Relaxed structures: amorphous SiO2/HfO2 with an oxide layer of 75% W and 25% Ga

Each slab has the added oxide between SiO2 below and HfO2 above. Learned potentials melted, quenched and relaxed it. DFT then relaxed only its middle, for up to 12 steps.

A slab (Ga2Hf24O117Si24W6), relaxed in r2SCAN:
173
Lattice="10.5 0 0 0 10.5 0 0 0 30" pbc="T T F"
O 6.88 1.986 5.182
O 9.453 3.037 5.172
O 0.9 5.006 5.276
O 8.8 5.603 5.396
O 7.811 8.13 5.417
O 8.746 0.333 5.555
O 3.539 5.602 5.573
O 6.226 5.941 5.675
O 4.389 0.881 5.835
Si 8.409 1.913 5.758
Si 9.922 4.499 5.792
O 1.839 7.519 5.786
O 4.967 3.49 5.881
Si 2.026 5.938 6.039
Si 7.684 6.596 6.018
Si 5.539 1.998 6.105
O 10.185 8.838 6.104
O 2.057 10.131 6.087
Si 4.941 5.082 6.192
Si 8.664 9.329 6.165
Si 1.22 8.806 6.529
Si 3.386 0.126 6.876
O 8.416 2.32 7.329
O 10.035 4.465 7.421
O 1.813 5.718 7.64
O 7.998 6.759 7.633
O 3.985 9.291 7.562
O 5.978 1.661 7.651
O 8.048 9.364 7.685
O 4.933 5.23 7.795
O 3.024 1.074 8.119
O 1.68 3.224 8.218
O 1.264 8.725 8.15
Si 0.859 4.606 8.335
O 5.887 7.891 8.344
Si 7.259 2.281 8.444
Si 7.469 8.053 8.485
Si 4.512 8.521 8.863
O 6.704 3.695 9.047
Si 2.752 2.337 9.063
Si 5.192 4.334 9.11
O 4.123 3.153 9.233
O 3.331 7.508 9.27
Si 1.882 8.213 9.564
O 7.915 1.433 9.657
O 0.083 4.824 9.746
O 8.212 8.353 9.861
O 5.011 9.304 10.248
O 4.949 5.236 10.426
O 0.968 7.161 10.378
O 2.253 1.914 10.535
O 2.214 9.424 10.558
O 10.169 0.205 10.809
Si 9.066 1.371 10.769
O 9.985 2.697 10.928
Ga 1.46 0.424 11.113
Si 9.937 4.294 11.14
O 7.092 6.508 11.08
Si 7.975 7.832 11.35
Si 5.649 6.018 11.625
O 8.46 4.427 11.83
Si 0.384 6.819 11.842
Si 5.343 8.901 11.793
O 9.415 7.494 11.953
O 0.361 5.21 12.146
O 4.834 7.357 12.072
O 6.975 8.886 12.098
O 8.188 1.12 12.163
O 6.057 5.026 12.842
O 4.682 9.929 12.856
O 1.286 7.498 13.007
O 1.874 0.208 13.147
Si 7.686 4.996 13.175
Si 9.074 0.641 13.394
O 10.158 1.918 13.606
O 9.794 9.757 13.561
O 8.291 6.085 14.067
Hf 1.041 9.031 14.087
Hf 3.693 0.4 14.218
O 5.339 1.722 14.162
O 2.701 2.359 14.228
O 7.602 3.544 14.194
O 8.096 0.785 14.717
W 1.056 2.023 14.773
W 6.877 2.109 14.904
O 2.971 9.114 14.96
O 0.989 0.561 15.711
O 0.303 8.394 15.936
O 0.659 3.299 15.992
O 6.609 9.54 16.026
O 3.201 6.409 16.268
O 3.745 0.853 16.372
Ga 3.376 8.267 16.475
O 6.702 2.26 16.646
O 5.945 5.228 17.046
O 7.729 7.144 16.969
O 3.617 3.788 17.198
O 9.297 4.684 17.34
O 4.974 7.98 17.332
W 4.234 5.437 17.389
W 6.757 8.577 17.429
O 9.122 1.865 17.504
W 10.476 8.766 17.645
O 8.787 9.311 17.706
W 10.229 3.214 17.765
O 2.171 8.708 17.798
Hf 3.481 1.855 17.977
O 1.523 2.632 18.382
Hf 7.673 5.507 18.402
Hf 7.281 1.676 18.636
O 0.047 7.26 18.571
O 5.256 2.036 18.801
O 6.407 10.094 18.777
O 0.467 10.138 18.902
O 4.07 5.865 19.125
O 6.581 7.089 19.125
O 7.068 3.632 19.173
O 10.062 3.473 19.524
O 3.459 0.434 19.601
Hf 2.326 9.339 19.666
O 8.519 1.026 20.031
O 8.753 5.764 20.001
O 3.381 3.281 20.182
O 3.977 8.488 20.289
Hf 1.396 3.269 20.478
Hf 5.315 3.312 20.528
Hf 5.29 10.224 20.496
Hf 5.296 6.95 20.589
Hf 10.144 6.872 20.673
O 9.109 8.58 20.699
Hf 9.874 10.365 20.712
O 0.977 1.421 21.116
O 6.09 1.523 21.111
O 5.978 5.115 21.13
O 1.056 5.191 21.084
O 1.146 8.588 21.08
O 6.282 8.639 21.195
O 5.019 3.329 22.765
O 10.268 3.324 22.757
O 5.019 6.829 22.764
O 10.267 6.828 22.757
O 5.02 10.332 22.764
O 10.269 10.329 22.761
O 2.299 3.33 22.952
O 7.548 3.331 22.958
O 2.298 6.829 22.957
O 7.548 6.832 22.964
O 2.3 10.328 22.955
O 7.549 10.334 22.959
Hf 1.184 1.578 23.238
Hf 6.434 1.582 23.248
Hf 1.186 5.077 23.239
Hf 6.436 5.081 23.249
Hf 1.186 8.579 23.24
Hf 6.437 8.583 23.247
Hf 3.77 3.329 24.348
Hf 9.024 3.329 24.345
Hf 3.772 6.828 24.349
Hf 9.026 6.829 24.348
Hf 3.772 10.328 24.347
Hf 9.023 10.331 24.347
O 5.069 1.579 24.724
O 10.322 1.58 24.717
O 5.07 5.08 24.723
O 10.322 5.077 24.714
O 5.07 8.578 24.72
O 10.322 8.574 24.716
O 2.627 1.581 24.764
O 7.878 1.582 24.772
O 2.627 5.079 24.769
O 7.88 5.08 24.775
O 2.627 8.58 24.77
O 7.88 8.585 24.774

A slab (Ga2Hf24O117Si24W6), relaxed in r2SCAN:
173
Lattice="10.5 0 0 0 10.5 0 0 0 31" pbc="T T F"
O 8.882 0.385 5.378
O 0.942 1.291 5.472
O 3.593 0.827 5.605
O 0.524 9.231 5.601
O 6.196 0.616 5.691
O 0.556 6.672 5.832
Si 10.387 0.167 5.958
O 2.601 3.229 6.113
Si 7.65 1.052 6.224
Si 2.325 1.642 6.214
O 7.774 2.646 6.171
O 9.667 4.363 6.329
O 2.803 8.039 6.337
O 5.389 7.23 6.52
Si 1.197 8.036 6.453
Si 4.857 0.524 6.589
O 7.023 5.058 6.594
O 4.294 5.002 6.925
Si 0.125 5.529 6.899
Si 8.195 3.984 6.95
Si 5.708 5.776 7.182
Si 4.173 8.086 7.198
Si 2.924 4.26 7.329
O 4.696 9.592 7.29
O 10.269 0.291 7.568
O 1.544 5.079 7.559
O 7.701 0.554 7.776
O 2.305 1.253 7.817
O 4.858 1.587 7.847
O 9.619 6.216 7.993
O 0.794 8.129 8.051
O 8.339 3.732 8.547
O 8.791 8.791 8.473
Si 8.999 10.402 8.479
Si 3.509 1.893 8.724
O 3.242 3.494 8.734
O 3.883 7.493 8.692
Si 9.894 7.629 8.729
O 5.988 5.991 8.77
Si 4.961 6.794 9.71
O 9.354 0.097 10.045
Si 8.037 3.975 10.118
O 3.444 1.284 10.215
O 9.965 7.866 10.36
O 6.46 3.967 10.55
O 4.295 5.631 10.605
O 5.916 7.776 10.555
O 8.668 5.38 10.667
O 8.839 2.812 10.939
Si 9.439 9.295 11.049
Si 5.149 4.481 11.379
O 7.918 9.165 11.64
O 4.266 3.204 11.71
Si 3.627 1.75 11.767
Si 6.716 8.112 11.927
O 0.06 9.653 12.14
Si 8.684 5.687 12.271
O 4.622 0.687 12.51
O 7.579 6.848 12.543
O 2.271 1.883 12.641
Si 8.839 2.76 12.563
O 2.739 9.363 12.605
O 5.485 5.176 12.794
O 5.455 8.678 12.826
O 10.173 5.989 12.851
O 7.733 1.653 13.007
O 8.348 4.268 13.019
O 2.659 6.107 13.165
Si 1.221 9.472 13.248
Si 4.233 9.737 13.156
O 10.192 2.282 13.295
O 0.94 8.023 13.948
W 1.181 6.176 13.987
O 1.084 0.174 14.308
W 1.341 2.192 14.293
O 1.327 3.99 14.265
O 6.192 3.212 14.382
O 6.702 10.12 14.575
W 6.937 1.358 14.673
W 5.597 4.976 14.657
O 5.934 6.803 14.816
O 4.154 9.8 14.776
O 3.067 1.911 15.202
O 4.045 4.859 15.383
Hf 5.416 8.496 15.748
O 8.3 1.375 15.818
O 1.366 6.195 15.768
O 5.573 1.506 15.915
O 0.678 1.93 16.079
O 6.759 4.923 16.176
O 9.418 3.979 16.33
W 3.899 0.927 16.593
O 3.951 7.593 16.597
O 9.71 9.016 16.73
O 2.426 10.415 16.784
O 7.088 8.561 17.043
O 8.74 6.477 17.066
Hf 2.722 6.247 17.338
Hf 0.472 10.435 17.272
W 8.107 4.668 17.358
Si 8.618 8.042 17.424
O 4.998 10.008 17.355
O 2.05 4.278 17.574
Ga 7.989 1.393 17.673
Hf 0.368 3.213 17.71
O 7.32 3.033 17.835
O 3.9 2.055 17.965
O 9.766 1.347 18.212
O 4.23 5.395 18.434
Ga 6.274 9.361 18.643
O 9.519 4.293 18.771
O 1.698 6.702 18.936
O 1.117 9.74 18.925
O 7.334 0.343 19.009
O 7.169 5.212 19.044
O 8.648 8.226 19.024
O 1.545 2.384 19.179
Hf 3.274 3.697 19.177
O 5.635 7.947 19.534
Hf 5.525 6.034 19.959
O 4.54 4.288 20.649
Hf 8.487 4.412 20.63
O 1.945 4.36 20.695
Hf 8.584 1.016 20.818
Hf 1.647 9.659 20.816
O 9.757 2.846 20.907
O 9.868 5.912 20.863
Hf 1.394 6.396 20.862
Hf 8.848 7.767 20.927
O 2.859 7.952 21.025
O 2.764 0.909 21.093
O 7.277 2.63 21.11
O 0.088 0.528 21.176
Hf 1.172 2.34 21.168
O 7.286 6.214 21.198
O 0.264 8.193 21.271
O 7.766 9.634 21.3
O 4.898 6.248 22.156
O 4.891 9.67 22.302
O 4.807 2.611 22.518
O 8.294 1.015 22.829
Hf 3.946 4.401 22.823
O 8.297 4.425 22.78
O 2.402 6.122 22.839
Hf 3.889 0.868 22.903
O 2.322 2.761 22.872
O 8.275 7.809 22.885
Hf 3.857 7.962 22.87
O 2.406 9.638 22.938
Hf 6.806 2.663 23.183
Hf 6.805 6.167 23.183
Hf 6.806 9.665 23.186
O 5.916 0.914 23.808
O 10.391 2.655 23.84
O 5.917 4.415 23.801
O 10.39 6.16 23.842
O 5.915 7.914 23.81
O 10.39 9.658 23.851
Hf 9.329 4.413 24.543
Hf 9.328 0.912 24.556
Hf 9.328 7.913 24.552
O 2.968 0.91 24.729
O 2.97 4.414 24.728
O 2.972 7.913 24.739
Hf 1.641 2.66 24.776
Hf 1.642 6.161 24.778
Hf 1.643 9.658 24.782
O 8.114 2.662 24.903
O 8.112 6.157 24.898
O 8.111 9.659 24.909
O 0.602 0.913 25.625
O 0.603 4.408 25.616
O 0.601 7.907 25.623

A slab (Ga2Hf24O117Si24W6), relaxed in r2SCAN:
173
Lattice="10.5 0 0 0 10.5 0 0 0 30" pbc="T T F"
O 8.595 2.858 5.096
O 0.786 3.398 5.272
O 10.207 0.818 5.361
O 5.875 2.416 5.418
O 2.65 5.409 5.435
O 3.262 2.797 5.571
O 3.583 8.041 5.644
O 1.741 9.798 5.637
Si 10.053 2.413 5.699
O 4.184 0.282 5.857
Si 7.246 3.088 5.997
Si 2.167 3.931 5.976
Si 4.482 1.883 6.102
O 9.866 8.601 6.055
O 5.073 6.066 6.209
Si 3.532 6.531 6.248
O 7.477 7.368 6.246
Si 3.209 9.513 6.232
Si 0.245 10.005 6.171
O 7.181 4.684 6.28
Si 6.567 6.095 6.783
Si 8.673 8.107 7.079
O 10.048 2.59 7.309
O 7.49 2.323 7.407
O 2.063 4.099 7.61
O 4.572 2.184 7.691
O 2.935 6.519 7.769
O 3.147 9.309 7.834
O 0.291 10.341 7.761
O 8.343 9.506 7.873
Si 8.811 2.454 8.329
O 8.938 7.068 8.348
O 6.499 6.269 8.404
Si 2.335 5.307 8.681
Si 9.527 10.202 8.771
O 4.954 0.116 9.216
O 9.006 1.142 9.246
Si 4.976 1.728 9.179
O 8.939 3.702 9.319
Si 3.725 9.573 9.319
Si 7.693 6.721 9.387
O 1.012 5.791 9.489
O 3.486 5.017 9.781
O 6.398 2.155 9.864
O 4.348 8.287 10.061
O 9.874 9.334 10.051
O 3.837 2.325 10.15
O 6.949 7.884 10.221
O 2.55 10.143 10.281
O 8.03 5.675 10.556
Si 8.785 4.273 10.818
Si 0.714 5.968 11.089
Si 5.543 7.823 11.056
Si 3.62 5.401 11.356
Si 6.804 2.018 11.451
O 10.218 4.715 11.483
O 0.057 7.372 11.527
O 4.908 6.39 11.594
Si 10.121 8.931 11.586
O 7.905 3.214 11.698
Si 3.883 2.461 11.766
O 2.165 5.98 11.828
O 7.404 0.585 11.879
Si 2.313 10.399 11.869
O 3.716 4.011 12.184
O 0.77 9.944 12.172
O 2.696 1.452 12.261
O 5.393 2.099 12.272
O 6.001 8.786 12.291
O 8.768 9.002 12.463
Si 7.312 9.697 12.735
O 3.303 9.482 12.768
O 3.321 6.967 14.324
O 7.111 9.89 14.316
Hf 3.37 9.087 14.662
O 8.678 5.279 14.76
O 1.378 8.793 15.004
O 3.008 0.555 15.17
O 3.41 4.277 15.193
W 2.764 5.806 15.546
O 0.887 5.767 15.674
O 8.991 8.377 15.71
O 4.903 8.824 15.938
O 10.061 3.263 16.136
W 9.704 5.014 16.081
Hf 6.944 8.975 16.098
W 0.076 8.984 16.251
O 10.375 0.223 16.746
W 3.158 1.044 16.904
O 3.515 6.462 17.022
O 6.715 7.186 17.049
O 4.806 1.452 17.054
O 1.945 2.373 17.357
O 0.564 7.93 17.508
O 8.938 5.662 17.559
O 2.646 9.928 17.587
O 7.314 10.048 17.678
Hf 10.187 1.996 17.796
Ga 5.01 7.309 17.825
O 8.217 2.727 17.858
O 0.159 3.623 19.045
O 2.718 4.689 18.972
O 5.588 5.907 19.016
O 8.669 8.303 18.959
O 5.849 3.362 19.057
Hf 7.613 6.463 19.05
O 8.851 0.838 19.244
O 0.889 1.029 19.243
O 3.696 8.004 19.178
O 6.26 8.347 19.242
O 3.413 1.198 19.345
W 7.451 2.671 19.482
Hf 2.188 2.884 19.587
W 7.7 9.73 19.553
O 6.457 0.964 19.672
Hf 2.45 9.782 19.697
O 7.962 4.53 19.834
Hf 2.394 6.412 19.808
O 1.201 8.124 19.962
O 9.207 6.443 20.567
Hf 5.222 4.662 20.705
Hf 9.94 4.477 20.819
Hf 10.232 0.956 20.907
Hf 4.836 1.328 20.856
O 8.881 2.613 20.941
O 3.796 3.111 20.927
Hf 5.099 7.99 20.864
O 9.216 9.627 20.937
Ga 10.15 7.976 20.967
O 4.061 9.84 20.97
O 3.868 6.265 21.12
O 1.11 5.829 21.197
O 6.709 9.553 21.223
O 1.028 2.787 21.291
O 6.469 6.374 21.289
O 6.321 2.869 21.358
O 1.323 10.171 21.355
O 5.252 1.048 22.942
O 0.003 1.054 22.936
O 5.249 4.551 22.939
O 10.497 4.553 22.937
O 0 8.045 22.939
O 5.251 8.051 22.942
O 2.528 1.046 23.138
O 7.78 1.048 23.128
O 2.526 4.548 23.142
O 7.776 4.548 23.13
O 2.528 8.041 23.14
O 7.778 8.048 23.13
Hf 1.413 2.797 23.423
Hf 6.662 2.797 23.42
Hf 1.412 6.295 23.429
Hf 6.662 6.298 23.419
Hf 1.415 9.795 23.423
Hf 6.661 9.798 23.424
Hf 3.999 1.045 24.527
Hf 9.249 1.048 24.519
Hf 4 4.545 24.528
Hf 9.246 4.547 24.521
Hf 3.999 8.044 24.529
Hf 9.247 8.046 24.521
O 0.04 2.8 24.892
O 5.292 2.797 24.893
O 8.099 2.797 24.947
O 0.041 6.296 24.901
O 5.295 6.298 24.896
O 8.1 6.298 24.945
O 0.041 9.8 24.889
O 5.293 9.8 24.899
O 8.101 9.798 24.947
O 2.851 2.796 24.954
O 2.853 6.295 24.96
O 2.851 9.794 24.952

A slab (Ga2Hf24O117Si24W6), relaxed in r2SCAN:
173
Lattice="10.5 0 0 0 10.5 0 0 0 30" pbc="T T F"
O 2.804 2.815 5.247
O 8.186 3.61 5.229
O 5.684 2.677 5.395
O 4.209 0.537 5.458
O 9.304 6.249 5.485
O 7.726 0.898 5.612
O 0.268 4.088 5.568
O 0.856 7.983 5.67
Si 4.201 2.12 5.82
Si 7.235 2.443 5.903
Si 9.264 4.665 5.902
O 8.827 8.846 5.911
O 6.186 9.282 5.891
O 3.549 8.567 5.978
Si 1.425 3.113 6.139
Si 9.853 7.605 6.221
Si 4.667 9.713 6.279
Si 7.643 9.903 6.304
O 0.707 1.694 6.533
Si 2.077 8.446 6.653
O 1.689 9.894 7.258
O 4.124 2.274 7.426
O 7.365 2.613 7.525
O 1.978 3.761 7.524
O 8.797 4.752 7.456
Si 0.971 0.713 7.816
O 10.065 7.369 7.848
O 2.145 7.383 7.886
O 4.688 10.034 7.867
O 7.71 10.076 7.915
Si 2.926 2.761 8.393
Si 7.881 3.848 8.443
O 10.11 0.345 8.578
O 1.993 1.491 8.823
Si 0.854 7.152 8.851
O 6.373 4.356 9.165
Si 8.753 10.274 9.202
O 3.696 3.651 9.477
Si 4.818 10.175 9.514
O 8.826 3.675 9.703
O 0.717 5.772 9.691
O 4.516 6.21 9.75
O 1.005 8.407 9.796
Si 4.926 4.634 9.925
O 5.41 8.722 9.957
O 8.204 0.961 10.108
O 3.307 10.24 10.163
O 5.69 0.867 10.282
O 9.148 9.099 10.328
Si 4.705 7.497 10.745
Si 0.017 8.557 11.066
Si 7.07 1.225 11.221
Si 8.453 4.051 11.237
Si 0.534 5.574 11.316
O 7.737 5.502 11.451
O 3.32 8.034 11.457
Si 2.664 9.536 11.482
O 4.694 4.389 11.56
O 7.461 2.814 11.683
O 9.981 4.404 11.791
O 0.002 7.069 11.775
O 2.003 5.101 11.862
O 5.677 7.02 11.912
O 1.047 9.566 11.859
Si 3.313 4.319 12.412
Si 7.138 6.661 12.441
O 7.18 0.334 12.523
O 3.214 10.498 12.704
O 2.935 2.757 12.751
O 8.016 7.941 12.801
Ga 7.316 9.437 13.691
O 6.831 5.778 13.826
O 3.634 4.995 13.878
W 3.148 1.33 13.966
O 5.624 8.895 14.047
O 4.733 1.228 14.532
O 2.07 7.223 14.588
O 1.965 0.371 15.057
O 9.387 6.022 15.115
W 7.856 5.287 15.245
O 8.002 3.484 15.327
W 3.043 6.027 15.286
O 2.772 2.796 15.399
O 8.121 9.693 15.39
Ga 5.174 8.583 15.686
O 9.787 1.475 15.969
O 4.429 6.903 15.964
O 3.682 9.456 16.309
O 2.014 5.233 16.582
O 4.633 4.38 16.723
O 7.019 5.821 16.714
W 2.141 10.117 16.838
W 8.897 2.597 16.899
Si 7.593 9.995 16.867
W 3.484 3.098 17.03
O 7.269 1.113 17.071
O 9.97 4.085 17.111
O 0.961 8.822 17.074
O 6.291 8.963 17.084
O 1.771 1.382 17.434
O 4.497 1.718 17.419
O 7.35 3.403 18.026
Hf 0.841 5.148 18.323
O 8.155 9.684 18.415
O 9.394 1.982 18.582
O 2.611 3.622 18.642
Hf 6.422 5.18 18.608
O 2.688 9.838 18.661
Hf 6.228 1.75 18.858
O 10.216 6.736 18.857
O 7.551 6.878 18.925
O 5.056 6.808 18.975
O 5.223 3.496 19.235
O 2.178 6.503 19.209
Hf 6.341 8.497 19.203
O 5.384 10.372 19.184
Hf 0.88 1.662 19.26
Hf 1.02 8.395 19.324
O 0.148 10.268 19.294
O 0.346 3.63 19.533
O 7.623 1.536 20.294
O 7.578 4.83 20.275
O 2.475 1.504 20.436
Hf 3.739 10.29 20.436
Hf 8.876 10.324 20.361
Hf 3.733 3.206 20.518
Hf 8.972 3.344 20.479
Hf 8.836 6.762 20.465
Hf 3.685 6.912 20.47
O 7.659 8.694 20.723
O 2.428 8.606 20.752
O 4.897 1.609 20.946
O 10.16 8.414 20.89
O 4.943 8.55 20.906
O 10.112 1.573 21.017
O 4.353 5.083 21.019
O 9.943 5.145 21.085
O 3.657 3.316 22.615
O 8.907 3.324 22.618
O 3.662 6.822 22.614
O 8.91 6.821 22.619
O 3.66 10.327 22.618
O 8.911 10.321 22.619
O 0.935 3.322 22.814
O 6.185 3.319 22.812
O 0.938 6.82 22.808
O 6.188 6.822 22.815
O 0.937 10.321 22.816
O 6.19 10.322 22.809
Hf 5.071 1.57 23.102
Hf 10.323 1.571 23.102
Hf 5.074 5.07 23.098
Hf 10.321 5.071 23.102
Hf 5.075 8.572 23.1
Hf 10.324 8.57 23.103
Hf 2.409 3.319 24.201
Hf 7.656 3.32 24.202
Hf 2.41 6.819 24.197
Hf 7.66 6.82 24.205
Hf 2.409 10.32 24.204
Hf 7.659 10.321 24.202
O 1.261 1.571 24.63
O 3.702 1.572 24.578
O 6.51 1.57 24.628
O 8.951 1.573 24.573
O 1.262 5.073 24.627
O 3.704 5.07 24.568
O 6.511 5.07 24.627
O 8.953 5.072 24.577
O 1.263 8.568 24.628
O 3.704 8.572 24.57
O 6.512 8.574 24.63
O 8.954 8.57 24.575

A slab (Ga2Hf24O117Si24W6), relaxed in r2SCAN:
173
Lattice="10.5 0 0 0 10.5 0 0 0 30" pbc="T T F"
O 7.322 1.73 5.155
O 6.641 9.567 5.235
O 9.236 10.458 5.264
O 7.495 7.1 5.421
O 0.609 8.67 5.38
O 7.77 4.581 5.473
O 1.306 0.767 5.624
Si 7.697 0.242 5.708
O 10.034 6.24 5.687
O 4.83 7.526 5.823
O 2.22 6.694 5.881
Si 0.179 10.134 5.919
Si 6.352 8.117 5.967
O 3.028 2.708 6.094
Si 7.357 3.101 6.062
Si 8.454 5.959 6.063
O 4.219 4.967 6.183
Si 0.727 7.261 6.181
Si 3.73 6.478 6.447
O 5.844 3.1 6.679
Si 1.938 1.7 6.796
Si 4.263 3.494 6.85
O 8.655 2.882 6.99
O 7.672 0.173 7.342
O 0.143 10.117 7.549
O 0.671 2.4 7.597
O 6.643 8.289 7.55
O 8.443 6.073 7.697
O 0.541 7.594 7.782
O 2.887 0.908 7.882
O 3.634 6.554 8.045
Si 9.725 2.888 8.178
O 3.903 3.24 8.443
Si 7.491 9.409 8.351
Si 0.024 8.908 8.63
O 8.9 8.721 8.732
O 10.012 4.357 8.813
Si 3.578 1.776 9.043
Si 8.886 5.44 9.119
O 4.897 0.932 9.248
O 9.52 2.012 9.532
Si 3.542 6.873 9.64
O 6.883 9.869 9.743
O 7.626 4.623 9.803
O 9.816 6.353 10.123
O 1.989 6.991 10.117
O 4.263 8.278 10.077
O 0.498 9.306 10.11
Si 6.019 0.586 10.316
O 1.538 4.54 10.304
O 6.901 1.913 10.448
O 2.729 2.065 10.374
O 4.284 5.684 10.477
Si 0.86 5.97 10.688
Si 7.263 3.438 10.897
Si 9.751 2.095 11.159
Si 2.052 3.294 11.187
Si 4.856 8.789 11.516
O 9.531 0.562 11.607
O 5.878 3.862 11.593
Si 10.477 9.731 11.629
O 5.24 10.385 11.567
O 8.639 3.16 11.736
O 0.681 2.634 11.772
Si 4.586 4.808 11.805
O 6.193 7.936 11.849
O 3.251 3.912 12.16
O 0.6 6.049 12.276
O 9.671 8.578 12.399
O 1.303 10.215 12.406
O 7.851 6.115 12.664
Ga 9.527 6.826 12.747
O 3.824 8.463 12.711
Si 6.431 6.783 12.936
O 5.131 5.791 13.002
Ga 2.575 9.51 13.359
O 3.332 0.304 14.502
O 6.485 7.529 14.453
O 8.073 3.893 14.703
O 9.685 6.318 14.685
O 1.717 8.588 14.829
W 9.242 4.787 15.54
O 0.797 0.844 15.716
W 2.472 1.133 15.835
O 2.766 2.913 15.886
O 0.18 3.764 15.939
O 6.413 9.881 15.937
O 1.65 5.988 16.048
W 6.215 7.362 16.253
W 1.24 7.705 16.267
O 6.06 5.684 16.41
O 4.678 8.012 16.936
O 10.108 8.107 16.899
O 8.177 1.307 17.119
Hf 1.8 4.226 17.118
O 8.674 5.199 17.232
W 6.617 0.421 17.296
O 5.339 1.653 17.404
O 2.908 0.526 17.491
O 7.522 7.78 17.474
O 2.24 8.213 17.629
O 3.506 5.26 17.759
O 2.653 3.102 18.747
O 0.873 5.154 18.687
Hf 9.06 8.435 18.657
O 10.429 2.85 18.824
O 5.332 10.045 18.769
O 7.737 10.139 18.769
Hf 3.982 8.235 18.876
O 7.927 3.074 19.017
O 10.302 10.093 18.996
Hf 3.875 1.27 19.142
Hf 9.06 1.341 19.134
Hf 9.274 4.669 19.058
O 5.247 6.396 19.108
O 5.01 3.349 19.27
O 9.66 6.717 19.413
W 3.939 4.89 19.452
O 2.967 9.734 19.746
O 2.889 6.837 19.846
Hf 1.26 3.051 20.386
Hf 1.01 6.419 20.427
O 7.745 8.29 20.393
Hf 6.617 3.123 20.513
O 7.717 5.008 20.456
Hf 6.521 10.032 20.509
Hf 1.185 10.176 20.517
O 2.422 1.43 20.592
Hf 6.579 6.652 20.599
O 7.703 1.266 20.691
O 2.61 4.636 20.738
O 5.19 1.263 20.85
O 10.416 1.359 20.939
O 5.2 8.362 20.91
O 10.429 4.685 20.994
O 0.411 8.327 20.963
O 5.229 4.924 21.056
O 1.133 3.065 22.631
O 6.381 3.07 22.625
O 1.135 6.57 22.63
O 6.383 6.566 22.623
O 1.135 10.067 22.635
O 6.384 10.067 22.624
O 3.852 3.067 22.816
O 9.107 3.069 22.824
O 3.857 6.568 22.824
O 9.105 6.571 22.819
O 3.856 10.07 22.817
O 9.109 10.067 22.825
Hf 4.972 1.319 23.104
Hf 10.224 1.319 23.116
Hf 4.97 4.817 23.106
Hf 10.22 4.821 23.11
Hf 4.972 8.32 23.104
Hf 10.224 8.318 23.115
Hf 2.386 3.066 24.214
Hf 7.633 3.067 24.211
Hf 2.386 6.567 24.215
Hf 7.633 6.567 24.209
Hf 2.391 10.067 24.216
Hf 7.636 10.066 24.21
O 1.092 1.319 24.592
O 3.536 1.318 24.633
O 6.34 1.32 24.578
O 8.781 1.318 24.637
O 1.088 4.822 24.582
O 3.53 4.814 24.635
O 6.336 4.818 24.581
O 8.778 4.82 24.634
O 1.094 8.317 24.59
O 3.537 8.321 24.634
O 6.34 8.319 24.578
O 8.782 8.316 24.637
